Relaxed structures: amorphous SiO2/HfO2 with an oxide layer of 75% Lu and 25% Ce

Each slab has the added oxide between SiO2 below and HfO2 above. Learned potentials melted, quenched and relaxed it. DFT then relaxed only its middle, for up to 12 steps.

A slab (Ce2Hf24Lu6O109Si24), relaxed in r2SCAN:
165
Lattice="10.5 0 0 0 10.5 0 0 0 29" pbc="T T F"
O 4.682 3.587 5.186
O 3.889 1.062 5.27
O 7.399 4.626 5.298
O 5.248 6.187 5.264
O 4.439 8.883 5.36
O 2.062 2.992 5.623
O 0.279 1.008 5.703
Si 5.783 4.693 5.681
Si 3.622 2.554 5.909
O 9.86 3.636 5.874
O 9.553 6.292 6.032
O 8.658 9.953 5.959
Si 5.192 7.603 6.058
Si 4.602 10.347 6.067
O 6.201 0.14 6.235
Si 0.587 2.57 6.195
Si 8.778 4.847 6.198
O 6.732 8.081 6.335
O 0.325 8.695 6.47
Si 10.162 10.208 6.5
Si 7.301 9.563 6.738
Si 10.303 7.266 7.124
O 5.727 4.439 7.274
O 4.367 7.405 7.429
O 3.867 2.398 7.529
O 4.069 10.345 7.613
O 8.222 4.952 7.745
O 1.017 6.368 7.74
O 0.714 2.523 7.81
O 10.142 0.188 8.054
O 7.586 9.566 8.34
Si 6.739 4.906 8.431
O 9.318 7.638 8.368
Si 4.22 1.172 8.555
Si 10.347 1.604 8.822
Si 4.479 6.776 8.902
O 8.901 2.276 8.966
O 3.333 5.63 9.01
O 5.991 6.18 9.114
O 5.678 1.369 9.178
Si 1.69 5.886 9.254
Si 8.46 8.678 9.373
O 3.138 1.191 9.719
O 6.904 3.872 9.672
O 4.122 7.905 10.032
O 1.575 7.307 10.075
O 0.604 1.33 10.207
Si 8.159 3.004 10.191
O 1.424 4.622 10.261
O 7.498 7.893 10.364
O 9.134 9.873 10.39
Si 2.055 0.786 10.845
Si 5.788 1.379 10.797
Si 2.721 8.119 10.886
O 7.511 1.586 10.97
O 2.216 9.673 11.039
O 9.086 3.73 11.187
O 5.597 10.34 11.242
O 4.994 2.519 11.502
Si 8.678 0.366 11.577
Lu 3.502 4.046 11.608
O 5.156 5.387 11.834
Ce 6.812 6.525 11.872
O 9.028 6.379 11.999
O 2.137 1.76 12.097
Lu 0.402 3.251 12.154
O 2.968 7.425 12.323
O 9.632 1.226 12.537
Si 6.137 9.765 12.658
O 7.765 10.068 12.652
O 5.794 8.248 12.988
O 2.124 4.156 13.17
Si 9.802 6.256 13.399
O 0.801 6.878 13.586
O 9.893 4.62 13.738
O 5.534 0.239 13.793
Si 2.346 7.396 13.841
O 8.807 7.142 14.366
O 2.606 8.895 14.407
Lu 8.639 0.728 14.683
O 9.979 9.438 14.949
O 2.951 6.393 14.961
Lu 1.637 4.723 15.182
Lu 1.405 10.494 15.185
O 7.4 9.315 15.257
Si 8.763 8.431 15.359
Ce 4.883 9.514 15.352
O 10.469 1.619 15.45
O 7.374 2.179 15.514
Lu 8.547 4.374 15.639
O 3.427 0.624 15.723
O 6.996 5.717 15.698
O 10.387 5.562 15.969
O 8.92 7.972 16.927
O 5.038 8.004 17.057
O 1.796 2.684 17.246
O 1.431 0.069 17.32
O 5.429 0.126 17.291
O 8.693 0.342 17.319
O 8.848 2.943 17.339
O 5.133 2.669 17.351
O 1.952 5.317 17.364
O 1.673 7.864 17.377
Hf 6.986 1.681 17.45
O 5.033 5.459 17.494
Hf 6.776 6.532 17.462
Hf 3.5 1.519 17.596
Hf 10.453 1.604 17.617
Hf 0.005 6.638 17.64
O 8.609 5.55 17.672
Hf 3.415 6.742 17.729
O 6.997 8.245 18.767
Hf 8.674 9.456 18.841
Hf 1.776 4.046 18.946
Hf 5.185 4.07 18.946
Hf 1.612 9.297 18.896
Hf 5.279 9.36 18.893
O 6.985 2.989 19.032
Hf 8.731 4.113 19.017
O 3.494 8.244 19.112
O 10.327 8.255 19.072
O 3.46 0.251 19.21
O 3.453 2.95 19.204
O 0.025 2.977 19.16
O 10.418 0.291 19.339
O 0.054 5.503 19.339
O 6.953 0.253 19.355
O 3.4 5.534 19.419
O 6.821 5.497 19.369
O 1.688 4.369 21.029
O 5.187 4.369 21.029
O 8.682 4.371 21.032
O 1.698 9.619 21.025
O 5.199 9.619 21.03
O 8.693 9.621 21.026
O 1.691 1.648 21.219
O 5.192 1.647 21.226
O 8.691 1.651 21.223
O 1.692 6.898 21.223
O 5.194 6.898 21.225
O 8.693 6.898 21.224
Hf 3.441 0.534 21.509
Hf 6.942 0.534 21.512
Hf 10.441 0.536 21.505
Hf 3.442 5.785 21.51
Hf 6.941 5.783 21.513
Hf 10.441 5.785 21.512
Hf 1.688 3.12 22.612
Hf 5.188 3.122 22.614
Hf 8.688 3.121 22.616
Hf 1.695 8.372 22.611
Hf 5.196 8.371 22.616
Hf 8.695 8.372 22.613
O 3.436 1.976 23.035
O 6.94 1.974 23.04
O 10.44 1.973 23.036
O 3.437 4.419 22.986
O 6.931 4.416 22.989
O 10.434 4.416 22.986
O 3.443 7.228 23.035
O 6.946 7.224 23.04
O 10.445 7.226 23.039
O 3.446 9.67 22.986
O 6.947 9.668 22.988
O 10.444 9.667 22.978

A slab (Ce2Hf24Lu6O109Si24), relaxed in r2SCAN:
165
Lattice="10.5 0 0 0 10.5 0 0 0 29" pbc="T T F"
O 6.951 3.549 5.108
O 6.337 0.711 5.178
O 8.089 6.135 5.434
O 4.456 2.57 5.479
O 9.718 8.455 5.491
Si 6.037 2.273 5.62
O 1.895 8.942 5.642
O 7.079 8.586 5.66
O 0.237 0.528 5.785
Si 8.378 7.651 6.026
O 2.039 2.406 6.115
Si 7.242 4.876 6.08
Si 0.393 9.435 6.084
O 4.548 9.423 6.149
Si 6.135 9.835 6.099
O 3.613 6.975 6.17
O 5.799 5.492 6.474
Si 3.227 8.515 6.497
O 9.952 2.892 6.606
Si 0.662 1.818 6.691
Si 3.451 2.865 6.734
O 3.433 4.455 7.016
Si 4.321 5.8 7.04
O 6.229 2.314 7.217
O 8.01 4.345 7.425
O 8.595 7.397 7.613
O 6.647 10.227 7.597
O 0.296 9.447 7.697
Si 8.977 3.139 7.889
O 2.76 8.645 8.071
Si 6.831 1.205 8.218
O 3.767 2.085 8.152
O 0.946 1.65 8.302
O 8.358 1.677 8.32
O 4.397 6.359 8.536
Si 1.286 8.733 8.759
O 0.512 7.299 8.935
Si 9.325 7.359 9.075
O 9.859 3.533 9.205
O 5.973 1.607 9.504
Si 0.824 2.827 9.458
O 1.904 4.086 9.477
Si 4.363 1.512 9.579
O 9.026 8.839 9.662
O 8.723 6.293 10.139
Si 4.684 6.544 10.119
O 4.261 10.458 10.106
O 1.048 9.536 10.161
O 5.233 8.067 10.422
Si 1.974 5.151 10.72
O 5.71 5.456 10.666
O 3.164 6.237 10.733
O 3.761 2.423 10.767
Si 9.987 9.546 10.764
O 9.371 0.539 10.883
O 1.123 2.143 10.897
Lu 7.566 4.673 10.973
O 7.682 2.594 11.134
O 0.529 5.586 11.115
Si 5.292 9.578 11.069
O 6.803 10.348 11.287
Si 7.977 1.084 11.515
Si 2.479 2.414 11.764
O 9.873 8.677 12.107
O 2.348 4.104 12.15
Lu 9.86 6.645 12.448
O 4.852 9.45 12.606
O 8.088 5.269 12.992
O 8.223 1.028 13.145
O 2.639 1.568 13.06
O 1.224 6.207 13.473
Si 1.675 4.651 13.667
O 1.643 9.292 13.927
Lu 3.526 10.382 13.976
O 0.487 3.696 14.088
Ce 7.133 10.109 14.124
O 5.398 0.959 14.32
Si 8.047 5.36 14.631
O 2.879 4.839 14.726
O 9.425 9.422 14.774
O 9.184 6.523 14.877
Lu 2.358 7.289 14.934
Si 0.512 9.713 14.981
O 4.099 8.435 15.192
O 6.678 5.813 15.4
O 8.299 3.999 15.546
O 7.194 8.461 15.639
O 0.625 0.675 15.658
Lu 10.139 2.654 15.723
O 7.276 0.909 16.008
O 3.463 0.749 16.15
O 0.782 8.448 16.073
Hf 5.265 1.56 16.169
O 4.824 3.527 16.175
Hf 9.121 8.044 16.273
Lu 5.433 8.029 16.671
Hf 2.967 4.352 16.754
O 2.318 6.291 16.847
O 1.467 3.069 16.911
Hf 6.669 4.544 17.017
O 5.365 6.035 17.616
Ce 1.915 0.693 17.743
O 9.206 2.106 17.675
O 8.526 9.446 17.746
O 5.717 10.085 17.692
O 10.07 6.948 17.785
Hf 7.567 0.723 18.041
O 6.275 2.498 17.956
O 3.175 9.086 18.195
Hf 1.601 7.696 18.263
O 0.622 9.609 18.35
O 8.014 5.063 18.373
O 3.689 4.047 18.66
O 3.571 1.117 19.109
O 2.798 6.639 19.403
Hf 4.65 9.777 19.422
Hf 9.877 2.458 19.545
Hf 4.883 2.65 19.535
Hf 4.595 6.024 19.52
Hf 9.346 6.085 19.478
Hf 9.509 9.277 19.591
O 8.663 0.713 19.771
O 0.846 1.269 19.848
O 5.408 7.907 19.813
O 0.026 4.357 19.892
O 8.335 7.737 19.903
O 5.949 0.836 20.003
O 0.476 7.751 20.036
O 5.804 4.38 20.082
O 9.847 2.609 21.646
O 9.847 6.11 21.648
O 9.848 9.608 21.649
O 4.596 2.609 21.653
O 4.596 6.109 21.654
O 4.597 9.608 21.653
O 1.874 2.604 21.849
O 7.122 2.604 21.849
O 1.874 6.104 21.847
O 7.123 6.105 21.848
O 1.875 9.604 21.845
O 7.125 9.603 21.849
Hf 0.762 0.854 22.132
Hf 6.011 0.853 22.138
Hf 0.762 4.354 22.131
Hf 6.01 4.354 22.137
Hf 0.761 7.854 22.131
Hf 6.011 7.854 22.137
Hf 3.347 2.603 23.238
Hf 8.599 2.604 23.232
Hf 3.346 6.104 23.237
Hf 8.598 6.104 23.233
Hf 3.346 9.603 23.236
Hf 8.599 9.602 23.235
O 4.643 0.856 23.61
O 9.894 0.858 23.605
O 4.643 4.356 23.611
O 9.894 4.355 23.604
O 4.642 7.857 23.611
O 9.895 7.857 23.606
O 2.202 0.854 23.66
O 7.454 0.854 23.661
O 2.201 4.355 23.659
O 7.454 4.354 23.659
O 2.201 7.854 23.659
O 7.453 7.853 23.662

A slab (Ce2Hf24Lu6O109Si24), relaxed in r2SCAN:
165
Lattice="10.5 0 0 0 10.5 0 0 0 29" pbc="T T F"
O 7.549 8.555 5.061
O 9.002 6.321 5.242
O 10.416 8.448 5.197
O 5.518 10.246 5.405
O 6.22 2.295 5.592
Si 8.935 7.883 5.602
O 3.552 1.296 5.702
O 8.865 1.651 5.785
O 2.268 9.375 5.814
O 0.997 1.225 5.931
O 2.024 6.709 5.854
O 0.493 4.634 6
Si 5.123 1.172 6.082
O 8.237 4.099 6.052
Si 1.264 8.144 6.101
Si 6.49 9.203 6.139
Si 2.34 0.419 6.336
Si 7.66 2.62 6.304
Si 9.44 5.14 6.27
Si 1.809 5.321 6.721
Si 10.136 1.412 6.755
O 3.163 4.462 7.023
O 5.609 8.139 6.995
O 8.773 8.165 7.21
O 7.305 10.165 7.188
O 9.89 0.076 7.634
O 5.156 1.197 7.72
O 9.471 5.821 7.748
O 0.75 8.021 7.65
O 10.246 2.674 7.784
O 2.434 0.303 7.946
O 7.465 2.416 7.908
Si 8.641 9.618 7.912
O 1.423 5.681 8.274
O 5.323 3.706 8.42
Si 4.047 4.688 8.415
O 4.529 6.225 8.426
Si 0.167 6.698 8.446
Si 5.025 7.752 8.471
Si 6.013 2.256 8.617
O 3.753 8.69 8.887
Si 3.004 10.091 9.299
Si 10.039 2.641 9.418
O 8.554 9.247 9.458
O 6.185 8.021 9.596
O 3.157 4.234 9.651
O 8.981 1.534 9.995
O 1.069 2.429 9.955
O 9.572 4.085 10.022
O 3.976 0.596 10.071
O 10.351 6.644 10.052
O 6.337 2.099 10.213
O 1.772 9.746 10.311
Si 7.331 8.81 10.451
Si 2.139 3.457 10.589
Si 7.624 1.283 10.899
Si 10.29 5.245 10.903
O 6.851 10.319 10.924
O 1.257 4.637 11.348
O 3.039 2.796 11.737
O 7.903 8.02 11.691
Lu 4.433 1.174 11.947
Si 1.58 9.768 11.936
O 9.52 5.529 12.303
O 7.878 1.693 12.4
O 0.943 8.376 12.422
O 0.695 0.486 12.561
O 3.063 10.17 12.651
Lu 9.493 7.924 13.01
Lu 9.603 1.465 13.638
Ce 2.464 3.928 13.775
Si 9.687 5.025 13.919
O 3.93 2.146 14.063
O 0.778 5.212 14.174
O 9.373 9.675 14.175
O 1.159 2.458 14.26
O 9.037 3.604 14.265
Lu 2.298 0.669 14.497
O 8.926 6.33 14.597
O 3.783 4.701 15.375
O 9.082 1.318 15.738
O 4.117 8.107 15.842
O 3.826 0.339 15.984
Lu 5.053 2.529 16.015
Hf 9.604 9.836 16.108
O 0.977 0.321 16.232
O 6.708 3.965 16.23
Hf 8.454 3.028 16.501
Hf 3.635 6.288 16.513
O 10.356 7.953 16.484
O 6.531 1.147 16.573
O 9.798 4.617 16.672
Hf 9.049 6.432 16.672
O 7.775 9.294 16.793
Si 3.965 9.443 16.765
O 1.907 6.193 17.42
Si 6.765 10.365 17.523
O 2.005 2.87 17.818
O 2.707 9.141 17.762
O 5.254 9.658 17.817
O 4.825 3.149 18.02
O 7.601 6.101 17.994
Hf 0.955 1.12 18.113
O 4.741 6.019 18.079
O 10.042 2.612 18.182
O 10.297 9.8 18.331
O 7.597 2.945 18.372
Hf 0.874 4.479 18.372
Hf 6.303 4.525 18.534
O 10.151 6.362 18.496
Hf 0.966 7.995 18.476
O 7.498 0.226 18.931
O 2.317 0.775 19.481
Ce 3.592 2.675 19.714
O 2.383 4.733 19.674
O 2.385 7.734 19.821
Lu 3.858 9.659 19.811
Hf 8.895 2.872 19.904
Hf 8.652 6.41 19.933
Hf 8.907 9.697 19.922
Hf 3.779 6.296 19.953
O 7.733 8.09 19.953
O 10.266 4.344 20.18
O 7.652 4.636 20.155
O 9.928 1.07 20.334
O 5.028 4.564 20.294
O 10.28 8.073 20.297
O 4.875 1.03 20.36
O 4.944 7.888 20.406
O 3.782 2.759 22.011
O 9.034 2.762 22.001
O 3.783 6.256 22.011
O 9.035 6.254 22.001
O 3.787 9.755 22.009
O 9.038 9.754 22.001
O 1.062 2.75 22.203
O 6.309 2.754 22.206
O 1.062 6.25 22.205
O 6.311 6.253 22.207
O 1.064 9.751 22.2
O 6.312 9.753 22.202
Hf 5.199 1.003 22.495
Hf 10.452 1 22.485
Hf 5.197 4.504 22.496
Hf 10.448 4.501 22.488
Hf 5.2 8.004 22.494
Hf 10.451 7.999 22.486
Hf 2.533 2.749 23.595
Hf 7.787 2.754 23.589
Hf 2.534 6.249 23.595
Hf 7.788 6.252 23.59
Hf 2.534 9.749 23.592
Hf 7.788 9.752 23.587
O 1.387 0.998 24.016
O 3.83 1.003 23.966
O 6.642 1.002 24.016
O 9.082 1.005 23.955
O 1.387 4.498 24.018
O 3.827 4.504 23.969
O 6.64 4.503 24.019
O 9.08 4.506 23.962
O 1.387 8.002 24.017
O 3.829 8.002 23.966
O 6.641 8.005 24.017
O 9.082 8.002 23.957

A slab (Ce2Hf24Lu6O109Si24), relaxed in r2SCAN:
165
Lattice="10.5 0 0 0 10.5 0 0 0 29" pbc="T T F"
O 5.884 4.93 5.318
O 6.747 2.186 5.404
O 7.482 9.965 5.47
O 4.007 6.961 5.603
O 6.456 7.503 5.616
O 4.28 2.982 5.767
O 2.08 8.963 5.811
O 2.395 1.121 5.886
O 1.597 6.34 5.94
Si 5.82 3.424 5.974
O 1.711 3.65 5.97
Si 5.43 6.338 6.046
Si 7.099 0.85 6.271
Si 2.645 7.499 6.292
O 8.898 7.745 6.329
Si 7.484 8.54 6.282
Si 2.865 2.581 6.407
O 9.919 5.189 6.39
Si 1.023 4.974 6.581
Si 1.762 10.338 6.641
O 0.201 0.15 6.97
O 5.765 0.5 7.17
Si 9.241 6.435 7.219
O 8.332 1.097 7.291
O 6.34 3.605 7.515
O 5.428 6.012 7.661
O 7.07 8.876 7.83
O 7.943 5.783 7.91
O 2.886 7.628 7.897
O 3.097 2.569 8.006
Si 9.657 0.679 8.101
O 2.472 10.2 8.085
O 1.308 4.886 8.183
Si 6.574 5.019 8.298
O 10.321 6.966 8.34
Si 6.027 9.979 8.421
Si 3.154 8.936 8.819
O 10.076 2.051 8.895
O 4.735 9.194 8.949
O 9.402 10.078 9.236
Si 0.503 5.791 9.294
Si 2.932 2.607 9.621
O 9.894 4.659 9.805
O 6.808 10.437 9.771
O 6.521 4.738 9.883
Si 10.426 3.103 10.062
O 4.044 3.697 10.086
O 1.522 3.124 10.186
O 3.206 1.166 10.295
O 2.607 9.022 10.336
Si 8.259 9.874 10.361
O 1.351 6.327 10.542
Si 5.452 3.837 10.803
O 8.39 8.348 10.828
O 6.276 2.465 11.047
Si 2.874 10.382 11.258
O 9.646 2.773 11.419
O 8.319 0.311 11.672
Lu 8.026 4.243 11.874
O 6.198 7.711 12.024
O 4.327 10.09 11.971
O 5.588 4.595 12.209
Si 1.502 6.367 12.202
Si 7.786 7.638 12.197
O 1.624 0.025 12.253
O 8.389 6.168 12.331
Ce 6.12 0.796 12.472
O 0.762 4.995 12.735
O 3.038 6.387 12.792
O 0.787 7.703 12.791
O 2.731 3.161 12.903
Lu 9.48 1.396 13.104
Lu 4.541 8.008 13.155
O 7.898 2.875 13.505
O 8.19 8.568 13.5
Si 1.48 3.833 13.659
Lu 4.314 4.171 13.838
Hf 1.262 9.271 13.912
O 5.243 2.021 14.074
O 0.325 2.829 14.232
O 7.732 0.501 14.342
O 3.206 9.397 14.254
O 5.784 9.529 14.255
O 0.001 0.17 14.586
Si 7.384 9.389 14.664
O 2.227 4.586 14.913
O 4.807 6.474 14.887
Hf 7.077 2.489 15.336
O 6.146 4.34 15.412
Lu 4.163 0.366 15.517
Lu 2.69 6.454 15.683
O 1.515 8.218 15.655
O 2.369 1.532 15.912
Hf 0.326 1.65 15.982
O 7.562 8.674 16.065
Si 5.474 5.639 16.16
O 8.807 2.101 16.336
O 6.036 1.126 16.487
O 4.084 5.072 16.847
O 6.286 6.446 17.29
O 0.639 0.096 17.435
O 1.497 6.247 17.514
O 3.309 10.173 17.473
O 0.903 2.998 17.6
O 10.113 8.15 17.61
Hf 1.909 8.656 17.581
O 3.628 7.59 17.863
O 7.073 3.225 17.978
Hf 7.943 7.949 17.961
Hf 7.247 1.179 18.12
Hf 2.315 1.308 18.108
Hf 2.355 4.547 18.216
O 8.209 9.963 18.168
O 3.634 2.781 18.291
O 8.96 5.712 18.487
Ce 9.377 3.607 18.973
Hf 5.034 6.726 19.084
O 9.048 1.563 19.183
Hf 5.327 3.432 19.227
Hf 10.487 6.824 19.154
Hf 10.002 10.05 19.191
O 6.417 8.128 19.369
O 3.768 5.04 19.488
O 1.232 8.582 19.542
O 6.07 1.533 19.633
O 0.894 4.91 19.615
O 1.213 1.166 19.695
O 6.316 5.09 19.674
O 9.071 8.26 19.748
O 5.097 3.219 21.283
O 10.346 3.219 21.289
O 5.099 6.719 21.276
O 10.348 6.718 21.278
O 5.101 10.229 21.281
O 10.35 10.232 21.279
O 2.371 3.218 21.483
O 7.622 3.223 21.486
O 2.37 6.716 21.467
O 7.622 6.724 21.474
O 2.374 10.222 21.469
O 7.625 10.226 21.477
Hf 1.255 1.469 21.768
Hf 6.506 1.473 21.77
Hf 1.254 4.966 21.768
Hf 6.507 4.972 21.765
Hf 1.259 8.47 21.756
Hf 6.509 8.474 21.764
Hf 3.842 3.217 22.865
Hf 9.09 3.221 22.872
Hf 3.839 6.717 22.855
Hf 9.091 6.722 22.861
Hf 3.84 10.219 22.86
Hf 9.094 10.223 22.863
O 5.13 1.471 23.24
O 10.382 1.469 23.242
O 5.13 4.971 23.232
O 10.381 4.974 23.239
O 5.13 8.47 23.227
O 10.382 8.474 23.223
O 2.691 1.465 23.294
O 7.943 1.472 23.299
O 2.692 4.972 23.291
O 7.941 4.977 23.293
O 2.692 8.467 23.281
O 7.943 8.473 23.292

A slab (Ce2Hf24Lu6O109Si24), relaxed in r2SCAN:
165
Lattice="10.5 0 0 0 10.5 0 0 0 29" pbc="T T F"
O 0.84 8.941 5.131
O 9.098 7.178 5.373
O 3.725 9.862 5.394
O 5.346 7.885 5.45
O 8.989 4.465 5.636
O 6.382 10.398 5.585
O 1.665 0.791 5.698
O 8.192 1.866 5.791
O 4.191 5.452 5.827
Si 2.143 9.735 5.835
O 2.261 3.598 5.862
O 6.791 5.821 5.851
Si 9.937 8.491 5.91
Si 5.168 9.394 6.018
O 8.937 9.77 6
Si 8.383 5.905 6.12
Si 5.375 6.476 6.249
Si 7.77 0.373 6.299
Si 1.586 2.216 6.46
Si 9.028 3.075 6.487
O 0.037 2.566 6.666
Si 2.922 4.879 6.654
O 1.899 6.135 6.893
O 2.336 8.826 7.196
O 10.449 7.977 7.365
O 5.347 9.317 7.646
O 8.534 5.994 7.745
Si 1.474 7.513 7.673
O 2.355 1.893 7.846
O 5.153 6.781 7.846
O 7.542 0.557 7.894
O 8.458 3.424 7.985
O 3.437 4.273 8.085
Si 5.214 8.133 8.761
Si 2.932 2.97 8.9
Si 8.52 4.809 8.856
O 1.541 7.181 9.247
Si 7.964 1.097 9.337
O 3.824 8.299 9.52
O 4.415 2.761 9.63
O 7.004 4.587 9.584
O 9.863 4.828 9.805
O 1.704 3.356 9.902
O 6.389 8.146 9.87
O 9.228 0.603 10.004
O 6.834 2.038 9.979
Si 5.913 3.391 10.124
Si 2.781 7.308 10.268
Si 0.441 3.961 10.742
O 3.459 5.944 10.73
O 10.005 2.768 11.3
Si 6.358 8.56 11.433
O 5.567 3.848 11.642
O 2.327 8.138 11.614
O 7.015 10.029 11.574
O 4.867 8.835 11.999
O 1.161 4.654 12.072
O 7.043 7.432 12.342
Lu 3.474 4.92 12.538
O 7.936 1.654 12.729
Si 9.428 2.374 12.742
Si 3.512 8.331 12.685
Si 7.096 0.256 13.02
O 9.354 6.37 13.063
O 3.819 6.912 13.45
O 10.486 1.437 13.515
Lu 6.474 3.256 13.489
Si 7.858 6.634 13.48
O 5.665 0.931 13.55
O 9.093 3.691 13.592
O 6.867 5.343 13.928
O 3.083 9.312 13.905
O 4.366 3.462 14.016
Lu 0.193 5.117 13.986
O 7.674 9.782 14.102
O 2.336 1.467 14.667
O 2.374 5.196 14.656
Hf 4.11 0.418 14.805
Si 0.726 1.611 14.935
O 7.899 7.197 15.033
O 0.598 3.169 15.542
Ce 2.983 7.394 15.563
O 7.155 3.303 15.718
O 0.784 7.18 15.665
Ce 3.196 3.491 15.774
O 0.168 0.499 15.943
Hf 6.949 5.54 16.021
Lu 7.162 8.974 15.962
O 4.439 9.494 16.145
O 6.736 0.595 16.314
O 4.241 1.65 16.399
O 5.699 7.138 16.352
O 5.007 4.572 16.596
Si 7.225 2.048 16.715
O 8.937 5.572 16.798
Hf 10.214 7.219 17.315
O 8.981 9.003 17.346
O 8.672 1.978 17.486
Lu 10.132 3.773 17.545
O 3.161 6.805 17.54
Hf 10.299 0.143 17.843
Lu 5.058 0.173 18.002
O 1.021 9.016 18.004
O 0.74 1.987 18.135
O 6.297 2.318 18.102
O 0.754 5.591 18.051
O 6.493 8.944 18.098
O 6.665 5.54 18.172
Hf 5.158 7.266 18.34
O 3.204 3.512 18.452
Hf 5.133 4.07 18.529
O 3.359 0.663 19.133
O 4.128 8.791 19.051
O 9.036 7.242 19.29
O 8.939 0.275 19.44
O 8.91 3.837 19.387
Hf 2.259 5.604 19.442
O 4.31 5.69 19.436
Hf 7.853 8.999 19.518
Hf 7.774 2.012 19.614
Hf 2.087 2.104 19.565
Hf 2.302 9.237 19.595
Hf 7.964 5.587 19.695
O 6.471 0.398 20.02
O 1.062 0.314 20.108
O 6.439 3.803 20.139
O 1.289 3.942 20.148
O 6.534 7.324 20.087
O 1.533 7.364 20.093
O 2.426 2.102 21.734
O 7.674 2.113 21.725
O 2.428 5.608 21.732
O 7.678 5.599 21.725
O 2.424 9.104 21.733
O 7.672 9.101 21.724
O 5.148 2.106 21.92
O 10.4 2.106 21.919
O 5.151 5.605 21.918
O 10.403 5.607 21.924
O 5.147 9.106 21.921
O 10.398 9.106 21.919
Hf 1.017 0.356 22.215
Hf 6.264 0.356 22.208
Hf 1.02 3.856 22.216
Hf 6.271 3.856 22.211
Hf 1.019 7.357 22.217
Hf 6.266 7.356 22.207
Hf 3.685 2.104 23.316
Hf 8.932 2.105 23.309
Hf 3.688 5.604 23.314
Hf 8.932 5.603 23.311
Hf 3.682 9.104 23.316
Hf 8.931 9.104 23.308
O 2.391 0.354 23.687
O 4.834 0.355 23.74
O 7.641 0.357 23.673
O 10.081 0.355 23.737
O 2.397 3.857 23.686
O 4.838 3.855 23.738
O 7.644 3.857 23.686
O 10.085 3.854 23.739
O 2.394 7.357 23.689
O 4.836 7.354 23.737
O 7.642 7.353 23.677
O 10.083 7.357 23.741
